Relaxed structures from a DFT study of gaseous BrF4; name: bromine tetrafluoride

They can include metastable forms and fragments. An ion may have rearranged or come apart. Learned potentials proposed many of the starting structures.

The neutral form of BrF4 (1 Br and 4 F atoms, doublet), relaxed in ωB97X-D3(BJ):
5
pbc="F F F"
Br -0.183 0.027 0.124
F -0.458 -1.662 -0.407
F 0.552 1.648 0.344
F 0.925 -0.598 1.388
F -0.836 0.585 -1.449

The cation of BrF4 (1 Br and 4 F atoms, charge +1, singlet), relaxed in ωB97X-D3(BJ):
5
pbc="F F F"
Br -0.388 0.068 0.265
F 0.056 -1.302 -0.566
F 0.839 1.146 -0.044
F 0.586 -0.517 1.545
F -1.092 0.605 -1.2

The anion of BrF4 (1 Br and 4 F atoms, charge -1, singlet), relaxed in ωB97X-D3(BJ):
5
pbc="F F F"
Br 0 0 0
F -0.527 -1.771 -0.413
F 0.527 1.772 0.413
F 1.053 -0.646 1.434
F -1.053 0.646 -1.435
